Relaxed structures from a DFT study of Cr on Ta's site at the stacking fault on (0001) in TaSi2 (P6222)

They can include metastable forms and reference structures, such as a clean host or a free molecule. Learned potentials proposed many of the starting structures, and made any amorphous part.

A guest at one site (CrSi96Ta47, net moment 1.4 μB), relaxed in r2SCAN:
144
Lattice="9.5525 0 0 -4.7762 8.2727 0 -1.1941 2.0682 26.3505" pbc="T T T"
Si 1.135 0.656 1.039
Si 5.873 0.681 1.034
Ta -1.194 2.069 1.043
Cr 3.582 2.069 1.038
Si 1.291 3.456 1.034
Si 6.029 3.481 1.038
Si 3.526 4.746 1.043
Si -1.252 4.793 1.038
Ta -3.582 6.205 1.035
Ta 1.194 6.205 1.039
Si 3.639 7.617 1.038
Si -1.139 7.663 1.043
Si 0.003 1.31 3.219
Si 4.734 1.349 3.183
Si 2.43 2.788 3.183
Si 7.161 2.826 3.219
Ta 0.016 4.123 3.21
Ta 4.78 4.142 3.224
Si 2.392 5.442 3.222
Si -2.385 5.453 3.221
Si -0.004 6.967 3.222
Si 4.772 6.955 3.221
Ta -2.392 8.266 3.224
Ta 2.371 8.286 3.21
Si 3.644 0.656 5.405
Si 8.412 0.653 5.404
Ta 1.197 2.07 5.397
Ta 5.966 2.067 5.397
Si -1.249 3.483 5.405
Si 3.519 3.481 5.405
Si 1.255 4.785 5.404
Si 6.03 4.788 5.409
Ta -1.193 6.205 5.405
Ta 3.58 6.204 5.405
Si -3.643 7.622 5.409
Si 1.132 7.624 5.404
Si 1.133 0.662 7.592
Si 5.91 0.66 7.592
Ta -1.195 2.068 7.596
Ta 3.581 2.068 7.597
Si 1.253 3.476 7.592
Si 6.029 3.474 7.592
Si -1.254 4.795 7.594
Si 3.523 4.793 7.592
Ta -3.583 6.205 7.597
Ta 1.193 6.205 7.593
Si -1.137 7.616 7.592
Si 3.64 7.614 7.594
Si 0 1.286 9.778
Si 4.776 1.286 9.779
Si 2.386 2.849 9.78
Si 7.163 2.849 9.779
Ta 0 4.136 9.793
Ta 4.776 4.136 9.792
Si -2.388 5.423 9.778
Si 2.388 5.424 9.777
Si -0.002 6.985 9.779
Si 4.773 6.985 9.779
Ta -2.389 8.273 9.792
Ta 2.387 8.273 9.793
Ta 1.193 2.066 11.934
Ta 5.969 2.066 11.934
Ta -1.195 6.202 11.934
Ta 3.581 6.203 11.934
Si -1.205 3.342 11.986
Si 3.571 3.342 11.986
Si 1.206 4.928 11.986
Si 5.981 4.928 11.986
Si -3.593 7.478 11.985
Si 1.183 7.478 11.986
Si -1.183 9.064 11.986
Si 3.593 9.064 11.986
Si 2.39 1.352 14.223
Si 7.166 1.352 14.223
Si 0 2.782 14.223
Si 4.776 2.782 14.223
Ta -2.387 4.135 14.206
Ta 2.389 4.135 14.206
Si 0.002 5.488 14.223
Si 4.778 5.488 14.223
Si -2.388 6.918 14.223
Si 2.388 6.918 14.224
Ta -4.776 8.271 14.206
Ta 0.001 8.271 14.206
Si -1.217 3.37 16.446
Si 3.559 3.37 16.446
Si 1.219 4.902 16.445
Si 5.995 4.902 16.445
Si -3.605 7.507 16.446
Si 1.171 7.507 16.446
Si -1.169 9.039 16.445
Si 3.607 9.039 16.445
Ta 1.196 2.068 16.493
Ta 5.972 2.068 16.493
Ta -1.193 6.205 16.493
Ta 3.584 6.205 16.493
Si 2.457 2.726 18.646
Si 7.233 2.726 18.646
Ta 0 4.137 18.644
Ta 4.776 4.137 18.644
Si -2.456 5.548 18.646
Si 2.32 5.547 18.646
Si 0.069 6.863 18.647
Si 4.846 6.863 18.647
Ta -2.388 8.274 18.642
Ta 2.388 8.273 18.642
Si -4.844 9.684 18.647
Si -0.067 9.684 18.647
Si -0.053 2.72 20.833
Si 4.719 2.724 20.833
Ta -2.388 4.137 20.834
Ta 2.389 4.137 20.834
Si 0.058 5.55 20.834
Si 4.831 5.554 20.834
Si -2.444 6.859 20.831
Si 2.333 6.857 20.833
Ta -4.776 8.273 20.835
Ta 0 8.273 20.838
Si -2.332 9.689 20.833
Si 2.445 9.688 20.831
Ta 1.197 2.072 23.03
Ta 5.969 2.068 23.023
Si -1.191 3.376 23.019
Si 3.58 3.376 23.024
Si 1.197 4.898 23.024
Si 5.968 4.898 23.019
Ta -1.193 6.206 23.023
Ta 3.58 6.202 23.031
Si -3.579 7.519 23.024
Si 1.198 7.51 23.025
Si -1.197 9.037 23.025
Si 3.579 9.028 23.024
Si 7.215 2.724 25.208
Si 2.435 2.78 25.246
Ta -0.008 4.137 25.204
Ta 4.783 4.138 25.204
Si 2.342 5.494 25.246
Si -2.44 5.55 25.208
Si 0.061 6.855 25.207
Si 4.833 6.858 25.21
Ta -2.392 8.295 25.218
Ta 2.391 8.252 25.218
Si -4.833 9.689 25.21
Si -0.061 9.692 25.207

A guest at one site (CrSi96Ta47, net moment 0.8 μB), relaxed in r2SCAN:
144
Lattice="9.5525 0 0 -4.7762 8.2727 0 -1.1941 2.0682 26.3505" pbc="T T T"
Si 1.135 0.656 1.038
Si 5.911 0.656 1.038
Ta -1.194 2.069 1.039
Ta 3.582 2.069 1.038
Si 1.253 3.482 1.038
Si 6.029 3.482 1.038
Si -1.253 4.792 1.038
Si 3.523 4.792 1.039
Ta -3.582 6.206 1.038
Ta 1.194 6.205 1.039
Si -1.135 7.618 1.038
Si 3.641 7.618 1.038
Si -0.001 1.311 3.228
Si 4.775 1.311 3.228
Si 2.388 2.825 3.228
Si 7.164 2.825 3.228
Ta -0.001 4.136 3.228
Ta 4.776 4.136 3.228
Si -2.389 5.447 3.228
Si 2.387 5.447 3.229
Si 0 6.962 3.228
Si 4.776 6.961 3.228
Ta -2.389 8.272 3.228
Ta 2.388 8.272 3.228
Si 3.64 0.655 5.418
Si 8.416 0.655 5.418
Ta 1.193 2.069 5.416
Ta 5.969 2.068 5.415
Si -1.253 3.481 5.418
Si 3.522 3.482 5.419
Si 1.252 4.791 5.419
Si 6.028 4.791 5.418
Ta -1.195 6.205 5.415
Ta 3.581 6.205 5.416
Si -3.642 7.618 5.418
Si 1.134 7.618 5.419
Si 1.135 0.66 7.607
Si 5.909 0.659 7.608
Ta -1.195 2.069 7.61
Ta 3.582 2.068 7.608
Si 1.252 3.474 7.611
Si 6.026 3.477 7.608
Si -1.252 4.795 7.608
Si 3.523 4.798 7.611
Ta 1.192 6.205 7.608
Ta 5.969 6.203 7.61
Si -1.135 7.613 7.608
Si 3.639 7.612 7.607
Si 0 1.288 9.79
Si 4.774 1.292 9.794
Si 7.162 2.848 9.793
Si 2.39 2.854 9.795
Ta 0.004 4.141 9.815
Ta 4.771 4.131 9.815
Si -2.388 5.424 9.791
Si 2.384 5.418 9.794
Si 0 6.98 9.795
Si 4.775 6.983 9.791
Ta -2.388 8.274 9.811
Ta 2.386 8.27 9.811
Ta 1.193 2.062 11.945
Ta 5.959 2.084 11.949
Ta -1.185 6.184 11.949
Ta 3.581 6.205 11.946
Si -1.2 3.341 11.995
Si 3.53 3.378 12.045
Si 1.245 4.89 12.044
Si 5.976 4.927 11.995
Si -3.587 7.48 11.995
Si 1.185 7.459 11.998
Si -1.185 9.082 11.997
Si 3.587 9.061 11.995
Si 7.167 1.344 14.222
Si 2.39 1.373 14.222
Si 0.021 2.791 14.224
Si 4.741 2.787 14.223
Ta -2.387 4.135 14.202
Cr 2.39 4.135 14.216
Si 0.037 5.483 14.222
Si 4.756 5.479 14.223
Si -2.389 6.927 14.223
Si 2.387 6.898 14.223
Ta -4.776 8.271 14.204
Ta 0.001 8.271 14.206
Si -1.212 3.371 16.438
Si 3.527 3.401 16.391
Si 1.252 4.873 16.391
Si 5.991 4.902 16.437
Si -3.602 7.511 16.436
Si 1.173 7.498 16.436
Si -1.17 9.048 16.435
Si 3.604 9.035 16.435
Ta 1.197 2.067 16.48
Ta 5.963 2.083 16.477
Ta -1.183 6.191 16.478
Ta 3.583 6.207 16.48
Si 2.463 2.73 18.629
Si 7.232 2.725 18.634
Ta 0.003 4.141 18.623
Ta 4.774 4.133 18.623
Si -2.455 5.549 18.633
Si 2.316 5.545 18.629
Si 0.07 6.86 18.632
Si 4.843 6.86 18.634
Ta -2.388 8.274 18.627
Ta 2.388 8.273 18.628
Si -4.841 9.687 18.634
Si -0.068 9.687 18.631
Si -0.054 2.725 20.815
Si 4.721 2.722 20.816
Ta -2.387 4.137 20.82
Ta 2.389 4.137 20.824
Si 4.832 5.55 20.815
Si 0.057 5.552 20.817
Si -2.443 6.859 20.818
Si 2.334 6.856 20.815
Ta -4.775 8.274 20.821
Ta 0.001 8.274 20.82
Si -2.332 9.691 20.815
Si 2.445 9.688 20.819
Ta 1.194 2.069 23.011
Ta 5.97 2.069 23.013
Si -1.194 3.379 23.009
Si 3.583 3.378 23.01
Si 1.194 4.896 23.01
Si 5.971 4.895 23.009
Ta -1.193 6.205 23.013
Ta 3.583 6.205 23.011
Si -3.581 7.516 23.01
Si 1.195 7.516 23.009
Si -1.194 9.031 23.009
Si 3.582 9.031 23.01
Si 2.447 2.725 25.199
Si 7.223 2.725 25.2
Ta 0 4.138 25.2
Ta 4.776 4.138 25.2
Si -2.446 5.55 25.2
Si 2.33 5.55 25.2
Si 0.059 6.862 25.2
Si 4.835 6.861 25.2
Ta -2.388 8.274 25.2
Ta 2.388 8.274 25.2
Si -4.835 9.686 25.2
Si -0.059 9.686 25.2

A guest at one site (CrSi96Ta47, net moment 1.3 μB), relaxed in r2SCAN:
144
Lattice="9.5525 0 0 -4.7762 8.2727 0 -1.1941 2.0682 26.3505" pbc="T T T"
Si 1.135 0.655 1.042
Si 5.911 0.656 1.042
Ta -1.194 2.069 1.042
Ta 3.583 2.07 1.042
Si 1.253 3.482 1.042
Si 6.029 3.482 1.042
Si -1.253 4.792 1.042
Si 3.523 4.792 1.042
Ta -3.582 6.205 1.042
Ta 1.194 6.205 1.042
Si -1.136 7.619 1.042
Si 3.641 7.618 1.042
Si -0.001 1.31 3.232
Si 4.775 1.31 3.232
Si 2.389 2.826 3.232
Si 7.165 2.825 3.232
Ta -0.001 4.136 3.233
Ta 4.775 4.136 3.231
Si -2.39 5.447 3.232
Si 2.387 5.447 3.233
Si 0.001 6.963 3.232
Si 4.777 6.961 3.233
Ta -2.388 8.272 3.233
Ta 2.388 8.273 3.231
Si 3.639 0.658 5.424
Si 8.415 0.655 5.423
Ta 1.193 2.068 5.416
Ta 5.969 2.068 5.418
Si -1.252 3.478 5.424
Si 3.523 3.481 5.423
Si 1.251 4.789 5.424
Si 6.027 4.791 5.422
Ta -1.195 6.204 5.418
Ta 3.581 6.205 5.421
Si -3.64 7.62 5.424
Si 1.136 7.617 5.422
Si 1.129 0.661 7.611
Si 5.912 0.658 7.611
Ta -1.19 2.065 7.618
Ta 3.577 2.071 7.618
Si 1.258 3.473 7.612
Si 6.027 3.477 7.611
Si -1.256 4.79 7.606
Si 3.519 4.789 7.612
Ta -3.583 6.205 7.613
Ta 1.194 6.203 7.614
Si -1.134 7.619 7.606
Si 3.644 7.619 7.613
Si 0.045 1.322 9.832
Si 4.772 1.286 9.791
Si 2.341 2.812 9.833
Si 7.166 2.848 9.792
Ta -0.004 4.149 9.798
Ta 4.76 4.117 9.814
Si -2.392 5.428 9.791
Si 2.389 5.411 9.794
Si 0.001 6.978 9.792
Si 4.774 6.997 9.795
Ta -2.386 8.258 9.798
Ta 2.403 8.29 9.814
Cr 1.193 2.065 11.924
Ta 5.969 2.066 11.938
Ta -1.196 6.201 11.943
Ta 3.581 6.202 11.937
Si -1.17 3.335 11.981
Si 3.531 3.328 11.991
Si 1.2 4.93 11.986
Si 5.978 4.929 11.988
Si -3.589 7.474 11.986
Si 1.186 7.476 11.988
Si -1.22 9.071 11.982
Si 3.633 9.077 11.991
Si 7.17 1.348 14.218
Si 2.357 1.371 14.168
Si 0.031 2.762 14.168
Si 4.771 2.784 14.218
Ta -2.374 4.127 14.185
Ta 2.396 4.143 14.202
Si 0.007 5.483 14.215
Si 4.779 5.49 14.218
Si -2.394 6.923 14.216
Si 2.386 6.915 14.218
Ta -0.012 8.279 14.185
Ta 4.769 8.263 14.203
Si -1.205 3.366 16.423
Si 3.558 3.372 16.433
Si 1.219 4.905 16.436
Si 5.999 4.897 16.431
Si -3.604 7.505 16.437
Si 1.168 7.513 16.432
Si -1.18 9.044 16.422
Si 3.608 9.038 16.432
Ta 1.196 2.069 16.464
Ta 5.972 2.069 16.481
Ta -1.192 6.205 16.48
Ta 3.584 6.205 16.489
Si 2.454 2.727 18.631
Si 7.237 2.728 18.631
Ta -0.001 4.138 18.63
Ta 4.775 4.137 18.629
Si -2.454 5.547 18.634
Si 2.319 5.547 18.636
Si 0.068 6.864 18.634
Si 4.848 6.864 18.636
Ta -2.386 8.274 18.63
Ta 2.389 8.274 18.629
Si -4.839 9.685 18.631
Si -0.071 9.683 18.63
Si -0.054 2.722 20.82
Si 4.721 2.722 20.819
Ta -2.386 4.137 20.824
Ta 2.389 4.137 20.824
Si 0.057 5.552 20.82
Si 4.833 5.552 20.821
Si -2.443 6.859 20.82
Si 2.333 6.859 20.821
Ta -4.776 8.274 20.824
Ta 0 8.274 20.824
Si -2.332 9.69 20.82
Si 2.445 9.689 20.819
Ta 1.194 2.069 23.016
Ta 5.971 2.069 23.015
Si -1.193 3.38 23.013
Si 3.583 3.38 23.013
Si 1.194 4.895 23.013
Si 5.971 4.895 23.013
Ta -1.194 6.206 23.015
Ta 3.582 6.206 23.016
Si -3.582 7.516 23.013
Si 1.194 7.516 23.013
Si -1.194 9.032 23.013
Si 3.582 9.031 23.013
Si 2.447 2.725 25.203
Si 7.223 2.725 25.203
Ta -0.001 4.138 25.203
Ta 4.776 4.138 25.203
Si -2.447 5.549 25.203
Si 2.329 5.549 25.203
Si 0.059 6.861 25.203
Si 4.835 6.862 25.203
Ta -2.388 8.274 25.203
Ta 2.388 8.274 25.203
Si -4.835 9.686 25.203
Si -0.059 9.686 25.203

A guest at one site (CrSi96Ta47, net moment 1.4 μB), relaxed in r2SCAN:
144
Lattice="9.5525 0 0 -4.7762 8.2727 0 -1.1941 2.0682 26.3505" pbc="T T T"
Si 1.134 0.656 1.042
Si 5.911 0.655 1.044
Ta -1.194 2.069 1.043
Ta 3.582 2.068 1.044
Si 1.253 3.481 1.043
Si 6.03 3.482 1.043
Si -1.253 4.792 1.043
Si 3.522 4.792 1.043
Ta -3.582 6.206 1.044
Ta 1.194 6.205 1.043
Si -1.134 7.617 1.042
Si 3.641 7.619 1.043
Si -0.002 1.311 3.232
Si 4.778 1.311 3.233
Si 2.391 2.825 3.233
Si 7.164 2.826 3.233
Ta 0 4.136 3.234
Ta 4.776 4.136 3.23
Si -2.391 5.447 3.233
Si 2.388 5.447 3.233
Si 0.001 6.962 3.232
Si 4.775 6.961 3.233
Ta -2.388 8.272 3.229
Ta 2.388 8.272 3.231
Si 3.642 0.654 5.416
Si 8.415 0.66 5.423
Ta 1.194 2.071 5.415
Ta 5.969 2.07 5.421
Si -1.259 3.481 5.424
Si 3.522 3.486 5.421
Si 1.258 4.792 5.424
Si 6.03 4.787 5.421
Ta -1.195 6.202 5.415
Ta 3.582 6.203 5.421
Si -3.643 7.619 5.416
Si 1.136 7.614 5.423
Si 1.137 0.664 7.606
Si 5.904 0.662 7.608
Ta 3.577 2.061 7.599
Ta 8.339 2.076 7.619
Si 1.262 3.476 7.607
Si 5.976 3.495 7.64
Si -1.263 4.796 7.607
Si 3.576 4.777 7.64
Ta -3.579 6.212 7.599
Ta 1.213 6.197 7.619
Si -1.138 7.608 7.606
Si 3.647 7.611 7.608
Si 0.001 1.286 9.785
Si 4.778 1.29 9.787
Si 2.43 2.861 9.779
Si 7.119 2.862 9.788
Ta -0.001 4.136 9.797
Cr 4.776 4.135 9.781
Si -2.432 5.41 9.778
Si 2.431 5.41 9.787
Si -0.003 6.985 9.787
Si 4.773 6.981 9.788
Ta -2.388 8.272 9.803
Ta 2.388 8.272 9.793
Ta 1.211 2.088 11.922
Ta 5.968 2.061 11.939
Si 3.623 3.388 11.942
Si 5.929 4.882 11.942
Ta -1.213 6.18 11.922
Ta 3.582 6.209 11.939
Si -1.212 3.341 11.983
Si 1.211 4.929 11.983
Si -3.593 7.461 11.98
Si 1.18 7.482 11.982
Si -1.183 9.082 11.98
Si 3.597 9.061 11.982
Si 2.394 1.357 14.207
Si 7.167 1.362 14.217
Si -0.001 2.779 14.214
Si 4.771 2.789 14.222
Ta -2.39 4.138 14.199
Ta 2.391 4.132 14.2
Si 0.002 5.491 14.213
Si 4.781 5.481 14.221
Si -2.393 6.913 14.208
Si 2.387 6.908 14.217
Ta 0.001 8.274 14.196
Ta 4.777 8.269 14.195
Si -1.217 3.371 16.434
Si 3.56 3.37 16.439
Si 1.219 4.902 16.434
Si 5.994 4.904 16.438
Si -3.604 7.507 16.437
Si 1.17 7.509 16.437
Si -1.171 9.039 16.436
Si 3.608 9.037 16.436
Ta 1.197 2.07 16.481
Ta 5.972 2.069 16.486
Ta -1.194 6.204 16.481
Ta 3.583 6.204 16.486
Si 2.456 2.726 18.638
Si 7.235 2.727 18.638
Ta 0 4.137 18.633
Ta 4.776 4.137 18.636
Si -2.455 5.548 18.638
Si 2.319 5.547 18.638
Si 0.068 6.864 18.637
Si 4.846 6.864 18.638
Ta -2.389 8.274 18.635
Ta 2.388 8.273 18.634
Si -4.843 9.682 18.637
Si -0.069 9.683 18.638
Si -0.055 2.721 20.823
Si 4.721 2.721 20.824
Ta -2.388 4.137 20.828
Ta 2.389 4.137 20.827
Si 0.057 5.552 20.823
Si 4.833 5.553 20.824
Si -2.444 6.858 20.824
Si 2.333 6.858 20.824
Ta -4.776 8.274 20.827
Ta 0.001 8.273 20.828
Si -2.332 9.689 20.824
Si 2.445 9.689 20.824
Ta 1.194 2.069 23.019
Ta 5.97 2.069 23.019
Si -1.193 3.379 23.015
Si 3.583 3.379 23.015
Si 1.194 4.895 23.015
Si 5.97 4.895 23.016
Ta -1.194 6.205 23.018
Ta 3.582 6.205 23.019
Si -3.582 7.516 23.015
Si 1.195 7.515 23.016
Si -1.194 9.031 23.016
Si 3.582 9.031 23.016
Si 2.447 2.725 25.206
Si 7.223 2.725 25.205
Ta -0.001 4.138 25.204
Ta 4.776 4.138 25.205
Si -2.447 5.55 25.205
Si 2.329 5.55 25.206
Si 0.059 6.861 25.205
Si 4.835 6.861 25.206
Ta -2.388 8.274 25.205
Ta 2.388 8.274 25.205
Si -4.835 9.686 25.206
Si -0.059 9.686 25.205

A guest at one site (CrSi96Ta47, net moment 1.4 μB), relaxed in r2SCAN:
144
Lattice="9.5525 0 0 -4.7762 8.2727 0 -1.1941 2.0682 26.3505" pbc="T T T"
Si 1.143 0.655 1.033
Si 5.924 0.711 0.996
Ta -1.187 2.069 1.037
Ta 3.574 2.069 1.037
Si 6.016 3.427 0.996
Si 1.245 3.483 1.033
Si -1.255 4.785 1.035
Si 3.525 4.788 1.032
Ta 1.198 6.227 1.024
Ta 5.967 6.184 1.023
Si -1.134 7.624 1.035
Si 3.639 7.622 1.032
Si -0.003 1.308 3.222
Si 4.778 1.307 3.217
Si 2.391 2.829 3.222
Si 7.161 2.829 3.217
Ta -0.002 4.137 3.221
Ta 4.779 4.133 3.214
Si -2.393 5.442 3.216
Si 2.384 5.45 3.217
Si 0.004 6.967 3.216
Si 4.78 6.959 3.217
Ta -2.387 8.272 3.221
Ta 2.385 8.276 3.214
Si 3.641 0.657 5.406
Si 8.414 0.654 5.406
Ta 1.193 2.069 5.404
Ta 5.97 2.068 5.405
Si -1.255 3.479 5.406
Si 3.525 3.483 5.406
Si 1.252 4.792 5.408
Si 6.028 4.791 5.406
Ta -1.195 6.205 5.4
Ta 3.581 6.205 5.403
Si -3.642 7.617 5.408
Si 1.135 7.618 5.406
Si 1.134 0.659 7.595
Si 5.91 0.659 7.595
Ta 3.581 2.068 7.596
Ta 8.357 2.068 7.596
Si 1.252 3.477 7.595
Si 6.029 3.477 7.595
Si -1.254 4.796 7.594
Si 3.521 4.796 7.595
Ta -3.583 6.204 7.598
Ta 1.193 6.205 7.598
Si -1.136 7.613 7.594
Si 3.641 7.613 7.595
Si -0.001 1.287 9.78
Si 4.776 1.287 9.78
Si 2.387 2.849 9.781
Si 7.163 2.849 9.781
Ta -0.001 4.136 9.796
Ta 4.776 4.137 9.795
Si -2.388 5.422 9.78
Si 2.388 5.423 9.78
Si -0.002 6.986 9.781
Si 4.775 6.985 9.782
Ta -2.389 8.273 9.795
Ta 2.387 8.272 9.795
Ta 1.193 2.066 11.935
Ta 5.969 2.066 11.935
Ta -1.195 6.202 11.935
Ta 3.581 6.202 11.936
Si -1.206 3.341 11.989
Si 3.571 3.342 11.988
Si 1.205 4.928 11.989
Si 5.982 4.928 11.988
Si -3.593 7.478 11.988
Si 1.183 7.478 11.988
Si -1.182 9.064 11.988
Si 3.593 9.064 11.989
Si 2.391 1.351 14.225
Si 7.166 1.352 14.225
Si -0.001 2.782 14.225
Si 4.776 2.782 14.226
Ta -2.387 4.135 14.209
Ta 2.389 4.135 14.209
Si 0.002 5.488 14.225
Si 4.779 5.488 14.225
Si -2.389 6.919 14.225
Si 2.387 6.918 14.226
Ta -4.775 8.271 14.208
Ta 0 8.271 14.208
Si -1.217 3.37 16.449
Si 3.559 3.37 16.448
Si 1.219 4.903 16.448
Si 5.997 4.903 16.447
Si -3.605 7.507 16.449
Si 1.17 7.507 16.448
Si -1.168 9.038 16.448
Si 3.608 9.039 16.447
Ta 1.196 2.068 16.495
Ta 5.972 2.068 16.496
Ta -1.193 6.205 16.495
Ta 3.584 6.205 16.496
Si 2.457 2.727 18.649
Si 7.234 2.729 18.649
Ta 0 4.137 18.644
Ta 4.776 4.137 18.643
Si -2.455 5.546 18.649
Si 2.32 5.544 18.649
Si 0.069 6.863 18.647
Si 4.844 6.861 18.65
Ta -2.388 8.273 18.647
Ta 2.389 8.273 18.643
Si -4.843 9.684 18.647
Si -0.066 9.686 18.649
Si -0.051 2.72 20.834
Si 4.717 2.722 20.834
Ta 2.393 4.135 20.841
Ta 7.161 4.139 20.841
Si 0.052 5.554 20.835
Si 4.837 5.551 20.834
Si -2.446 6.852 20.835
Si 2.332 6.854 20.83
Ta -4.775 8.272 20.834
Ta -0.001 8.274 20.834
Si -2.329 9.695 20.835
Si 2.445 9.692 20.83
Ta 1.211 2.082 23.034
Ta 5.975 2.061 23.02
Si -1.198 3.379 23.022
Si 1.198 4.895 23.022
Ta -1.21 6.192 23.034
Ta 3.578 6.212 23.02
Si -3.586 7.511 23.019
Si 1.19 7.522 23.021
Si -1.189 9.036 23.02
Si 3.587 9.025 23.021
Si 3.624 3.417 23.058
Si 5.93 4.856 23.058
Si 7.222 2.726 25.203
Si 2.485 2.751 25.208
Ta 0 4.138 25.198
Cr 4.775 4.138 25.202
Si -2.485 5.524 25.208
Si 2.33 5.549 25.203
Si 4.832 6.815 25.198
Si 0.058 6.862 25.203
Ta -2.389 8.274 25.203
Ta 2.388 8.274 25.208
Si -4.834 9.685 25.203
Si -0.055 9.732 25.198
